Relaxed surfaces of Os2B (P63/mmc)

Miller indices refer to the conventional cell with roughly a = 2.8 Å, c = 10.0 Å. A slab's termination, or an adsorbate's site, needn't be the most stable one. Unless it was free, the lattice is the bulk crystal's, which may come from another functional.

A (10-10) slab (10 B and 20 Os atoms), relaxed in r2SCAN:
30
Lattice="2.8407 0 0 0 9.9496 0 0 0 25.0405" pbc="T T F"
B 1.42 2.487 7.267
Os 1.42 5.997 7.347
Os 1.42 8.927 7.347
B 0 7.462 7.81
Os 0 1.12 8.033
Os 0 3.854 8.033
Os 0 6.027 9.617
Os 0 8.897 9.617
B 0 2.487 9.689
B 1.42 7.462 10.434
Os 1.42 1.069 10.493
Os 1.42 3.906 10.493
B 1.42 2.487 12.141
Os 1.42 6.044 12.098
Os 1.42 8.881 12.098
Os 0 1.069 12.943
Os 0 3.906 12.943
B 0 7.462 12.899
Os 0 6.043 14.548
Os 0 8.881 14.548
B 0 2.487 14.606
Os 1.42 1.053 15.424
Os 1.42 3.922 15.424
B 1.42 7.462 15.352
Os 1.42 6.095 17.008
Os 1.42 8.829 17.008
B 1.42 2.487 17.23
Os 0 1.022 17.694
Os 0 3.952 17.694
B 0 7.462 17.773

A (0001) slab (4 B and 8 Os atoms), relaxed in r2SCAN:
12
Lattice="2.8407 0 0 -1.4203 2.4601 0 0 0 32.1382" pbc="T T F"
Os 0 1.64 7.244
B 1.42 0.82 8.561
Os 0 1.64 10.041
Os 1.42 0.82 12.158
B 0 1.64 13.576
Os 1.42 0.82 15
Os 0 1.64 17.139
B 1.42 0.82 18.562
Os 0 1.64 19.98
Os 1.42 0.82 22.098
B 0 1.64 23.577
Os 1.42 0.82 24.894

A (10-11) slab (10 B and 20 Os atoms), relaxed in r2SCAN:
30
Lattice="2.8407 0 0 1.4203 10.2493 0 0 0 25.9229" pbc="T T F"
B 1.42 2.096 7.326
Os 2.84 0.656 7.756
Os 1.42 5.597 8.183
Os 2.84 3.375 8.327
Os 1.42 8.43 8.767
B 2.84 6.908 9.016
B 2.841 1.592 9.594
Os 1.42 0.034 10.086
Os 2.841 5.07 10.412
Os 1.42 2.799 10.718
Os 2.84 7.824 11.086
B 1.42 6.256 11.538
B 1.42 1.034 11.998
Os 1.42 9.706 12.443
Os 1.421 4.488 12.811
Os 2.841 2.218 13.112
Os 1.42 7.249 13.48
B 2.841 5.672 13.925
B 2.841 0.45 14.385
Os 2.841 9.131 14.837
Os 2.841 3.907 15.205
Os 1.42 1.636 15.511
Os 2.841 6.672 15.837
B 1.42 5.114 16.329
B 2.841 10.047 16.907
Os 1.421 8.526 17.156
Os 1.421 3.332 17.595
Os 2.841 1.11 17.74
Os 1.421 6.05 18.167
B 2.841 4.61 18.597

A (20-21) slab (18 B and 36 Os atoms), relaxed in r2SCAN:
54
Lattice="2.8407 0 0 1.4203 20.0508 0 0 0 25.5703" pbc="T T F"
B 1.42 2.237 7.35
Os 1.42 5.798 7.775
Os 2.841 0.859 7.948
Os 1.42 8.737 8.127
Os 2.841 3.623 8.192
B 2.841 7.221 8.416
B 1.42 12.248 8.483
Os 1.42 15.743 8.985
Os 2.841 10.791 9.07
Os 1.42 18.594 9.245
Os 2.841 13.518 9.401
B 2.841 2.021 9.662
B 2.841 17.113 9.685
Os 2.841 5.577 10.038
Os 1.42 0.538 10.337
Os 2.841 8.43 10.377
Os 1.42 3.356 10.632
B 2.841 11.942 10.88
B 1.42 6.901 11.014
Os 2.841 15.455 11.268
Os 1.42 10.435 11.509
Os 2.841 18.273 11.623
Os 1.42 13.248 11.856
B 1.42 1.761 12.118
B 1.42 16.772 12.245
Os 1.42 5.292 12.492
Os 2.841 0.248 12.743
Os 1.42 8.117 12.827
Os 2.841 3.073 13.078
B 1.42 11.645 13.325
B 2.841 6.604 13.452
Os 1.42 15.168 13.714
Os 2.841 10.143 13.947
Os 1.42 17.981 14.061
Os 2.841 12.961 14.303
B 2.841 1.464 14.556
B 2.841 16.474 14.69
Os 2.841 5.009 14.938
Os 2.841 7.827 15.233
Os 2.841 19.986 15.194
Os 1.42 2.788 15.532
B 1.42 6.344 15.908
B 2.841 11.303 15.886
Os 2.841 14.898 16.169
Os 1.42 9.822 16.325
Os 2.841 17.625 16.5
Os 1.42 12.673 16.585
B 1.42 16.168 17.088
B 1.42 1.144 17.154
Os 1.42 4.743 17.379
Os 1.42 19.679 17.443
Os 1.42 7.507 17.622
Os 2.841 2.567 17.795
B 2.841 6.128 18.22

A (20-23) slab (18 B and 36 Os atoms), relaxed in r2SCAN with the first 24 atoms held:
54
Lattice="2.8407 0 0 1.4203 21.2238 0 0 0 24.9518" pbc="T T F"
B 1.42 11.376 10.65
Os 2.841 18.224 10.566
Os 2.841 4.527 10.734
Os 1.42 2.235 10.758
B 1.42 16.61 10.842
Os 2.841 9.762 10.926
Os 2.841 7.184 11.719
B 1.42 0.336 11.803
Os 2.841 12.419 11.911
Os 1.42 14.712 11.887
B 1.42 5.571 11.995
Os 1.42 19.946 12.079
Os 1.42 17.369 12.873
Os 1.42 3.672 13.04
B 2.841 10.52 12.956
Os 2.841 1.379 13.065
B 2.841 15.755 13.149
Os 1.42 8.907 13.233
Os 1.42 6.329 14.026
B 1.42 20.704 14.11
Os 1.42 11.564 14.218
Os 2.841 13.856 14.194
B 2.841 4.715 14.302
Os 2.841 19.091 14.386
B 1.42 1.922 7.321
Os 1.42 16.306 7.431
Os 2.841 14.099 7.5
Os 2.841 0.443 7.567
B 2.841 12.103 8.201
Os 1.42 19.082 8.305
Os 2.841 3.093 8.45
B 2.841 17.545 8.367
Os 1.42 5.31 8.564
Os 1.42 10.606 8.724
Os 1.42 8.021 9.444
B 2.841 1.17 9.494
B 2.841 6.488 9.574
Os 1.42 13.293 9.6
Os 2.841 15.585 9.581
Os 2.841 20.78 9.803
Os 2.841 16.541 15.136
Os 1.42 0.527 15.353
Os 2.841 2.771 15.375
B 1.42 9.587 15.393
Os 2.841 8.043 15.505
B 1.42 14.938 15.456
Os 2.841 5.435 16.239
Os 2.841 10.792 16.378
B 2.841 19.889 16.443
B 1.42 3.95 16.495
Os 1.42 13.015 16.494
Os 1.42 18.279 16.565
Os 1.42 15.657 17.397
B 2.841 14.187 17.631
